Relaxed structures: P63/mmc Zr3Al3C5(0001) on P63/mmc Mg(0001)

16 cells of Zr3Al3C5(0001) on 19 of Mg(0001), with [2-1-10] along [7-810]; the film is strained by +2.4% and +2.4% in the plane and −1.2% along its normal. The learned potential PET-MAD placed the film on the substrate, for up to three pairs of terminations. DFT then relaxed up to 6 Å on each side of the interface, with the rest of the substrate held and the rest of the film rigid, and the same atoms of each slab alone.

The strained slab of P63/mmc Zr3Al3C5(0001) alone (48 Al, 80 C and 48 Zr atoms), relaxed in r2SCAN+rVV10:
176
Lattice="-1.5709 -13.6042 0 10.9962 -8.1625 0 0 0 25.6" pbc="T T F"
Al 7.879 -20.016 6.895
Al 5.13 -17.975 6.895
Al 8.271 -16.615 6.895
Al 2.381 -15.934 6.895
Al 5.523 -14.574 6.895
Al -0.368 -13.894 6.895
Al 8.664 -13.214 6.895
Al 2.773 -12.534 6.895
Al 5.915 -11.173 6.895
Al 0.024 -10.493 6.895
Al 9.057 -9.813 6.895
Al 3.166 -9.132 6.895
Al 6.308 -7.772 6.895
Al 0.417 -7.092 6.895
Al 3.559 -5.731 6.895
Al 0.809 -3.691 6.895
C 9.057 -18.429 7.354
C 6.308 -16.389 7.354
C 9.45 -15.028 7.355
C 3.559 -14.348 7.354
C 6.701 -12.987 7.354
C 0.81 -12.307 7.355
C 9.842 -11.627 7.354
C 3.951 -10.947 7.354
C 7.094 -9.587 7.354
C 1.203 -8.906 7.354
C 10.235 -8.226 7.354
C 4.345 -7.546 7.354
C 7.486 -6.186 7.354
C 1.595 -5.505 7.354
C 4.737 -4.145 7.354
C 1.988 -2.104 7.354
Zr 7.093 -18.203 9.103
Zr 4.344 -16.162 9.103
Zr 7.486 -14.801 9.103
Zr 1.595 -14.121 9.103
Zr 4.737 -12.761 9.103
Zr -1.154 -12.081 9.103
Zr 7.879 -11.4 9.103
Zr 1.988 -10.72 9.103
Zr 5.129 -9.36 9.103
Zr -0.761 -8.679 9.103
Zr 8.271 -7.999 9.103
Zr 2.381 -7.319 9.103
Zr 5.522 -5.959 9.103
Zr -0.369 -5.279 9.103
Zr 2.773 -3.918 9.103
Zr 0.024 -1.877 9.103
C 7.879 -20.017 10.276
C 5.13 -17.976 10.276
C 8.272 -16.616 10.276
C 2.381 -15.936 10.276
C 5.522 -14.575 10.276
C -0.368 -13.895 10.276
C 8.664 -13.215 10.276
C 2.774 -12.534 10.276
C 5.915 -11.174 10.276
C 0.024 -10.494 10.276
C 9.057 -9.813 10.276
C 3.166 -9.133 10.276
C 6.308 -7.773 10.276
C 0.417 -7.093 10.276
C 3.559 -5.732 10.276
C 0.81 -3.692 10.276
Zr 9.057 -18.43 11.666
Zr 6.308 -16.389 11.666
Zr 9.45 -15.029 11.666
Zr 3.559 -14.348 11.666
Zr 6.701 -12.988 11.666
Zr 0.81 -12.308 11.666
Zr 9.843 -11.628 11.666
Zr 3.952 -10.947 11.666
Zr 7.093 -9.587 11.666
Zr 1.203 -8.907 11.666
Zr 10.235 -8.226 11.666
Zr 4.344 -7.546 11.666
Zr 7.486 -6.186 11.666
Zr 1.595 -5.506 11.666
Zr 4.737 -4.145 11.666
Zr 1.988 -2.105 11.666
C 7.093 -18.203 13.04
C 4.344 -16.162 13.04
C 7.486 -14.802 13.04
C 1.595 -14.121 13.04
C 4.737 -12.761 13.04
C -1.154 -12.081 13.04
C 7.879 -11.401 13.04
C 1.988 -10.72 13.04
C 5.13 -9.36 13.04
C -0.761 -8.68 13.04
C 8.271 -8 13.04
C 2.381 -7.319 13.04
C 5.522 -5.959 13.04
C -0.368 -5.279 13.04
C 2.773 -3.918 13.04
C 0.024 -1.878 13.04
Zr 7.879 -20.017 14.271
Zr 5.13 -17.976 14.271
Zr 8.272 -16.616 14.271
Zr 2.381 -15.935 14.271
Zr 5.523 -14.575 14.271
Zr -0.368 -13.895 14.271
Zr 8.665 -13.215 14.271
Zr 2.774 -12.534 14.271
Zr 5.915 -11.174 14.271
Zr 0.025 -10.494 14.271
Zr 9.057 -9.814 14.271
Zr 3.166 -9.133 14.271
Zr 6.308 -7.773 14.271
Zr 0.417 -7.093 14.271
Zr 3.559 -5.732 14.271
Zr 0.81 -3.692 14.271
C 9.057 -18.428 15.687
C 6.308 -16.388 15.687
C 9.45 -15.027 15.687
C 3.559 -14.347 15.687
C 6.701 -12.987 15.687
C 0.81 -12.306 15.687
C 9.842 -11.626 15.687
C 3.952 -10.946 15.687
C 7.093 -9.586 15.687
C 1.202 -8.905 15.687
C 10.235 -8.225 15.687
C 4.344 -7.545 15.687
C 7.486 -6.185 15.687
C 1.595 -5.504 15.687
C 4.737 -4.144 15.687
C 1.988 -2.103 15.687
Al 7.094 -18.201 16.55
Al 4.345 -16.16 16.55
Al 7.486 -14.8 16.55
Al 1.596 -14.119 16.55
Al 4.737 -12.759 16.55
Al -1.153 -12.079 16.55
Al 7.879 -11.399 16.55
Al 1.988 -10.718 16.55
Al 5.13 -9.358 16.55
Al -0.761 -8.678 16.55
Al 8.272 -7.997 16.55
Al 2.381 -7.317 16.55
Al 5.523 -5.957 16.55
Al -0.368 -5.277 16.55
Al 2.774 -3.916 16.55
Al 0.025 -1.875 16.55
C 7.09 -18.205 18.515
C 4.341 -16.165 18.515
C 7.482 -14.804 18.515
C 1.592 -14.124 18.515
C 4.733 -12.764 18.515
C -1.157 -12.083 18.515
C 7.875 -11.403 18.515
C 1.984 -10.723 18.515
C 5.126 -9.363 18.515
C -0.765 -8.682 18.515
C 8.268 -8.002 18.515
C 2.377 -7.322 18.515
C 5.519 -5.962 18.515
C -0.372 -5.281 18.515
C 2.77 -3.921 18.515
C 0.021 -1.88 18.515
Al 9.054 -18.431 18.688
Al 6.305 -16.39 18.688
Al 9.447 -15.03 18.688
Al 3.556 -14.349 18.688
Al 6.698 -12.989 18.688
Al 0.807 -12.309 18.688
Al 9.839 -11.629 18.688
Al 3.948 -10.948 18.688
Al 7.09 -9.588 18.688
Al 1.2 -8.908 18.688
Al 10.232 -8.227 18.688
Al 4.341 -7.547 18.688
Al 7.483 -6.187 18.688
Al 1.592 -5.507 18.688
Al 4.734 -4.146 18.688
Al 1.985 -2.106 18.688
